Relaxed structures from a DFT study of a free-standing (100) film of 2 cation layers cut from α-PbO2-type (Pbcn) TiO2; indexed on a 4.5 × 5.5 × 4.9 Å cell, bare

They can include metastable forms, forms that only their symmetry keeps from distorting, and reference structures, such as a clean host or a free molecule. Many lattices were held, and may come from another functional. Learned potentials proposed many of the starting structures, and made any amorphous part.

A film (8 O and 4 Ti atoms), relaxed in r2SCAN+rVV10:
12
Lattice="4.885 0 0 0 5.4975 0 0 0 18.3" pbc="T T F"
O 0.444 0.474 6.998
O 2.884 5.006 6.995
Ti 3.925 0.608 8.065
Ti 1.483 4.867 8.067
O 4.615 2.106 9.116
O 2.173 3.361 9.108
O 2.173 0.612 9.192
O 4.615 4.856 9.184
Ti 1.483 2.118 10.233
Ti 3.926 3.357 10.234
O 2.884 2.258 11.305
O 0.444 3.223 11.302
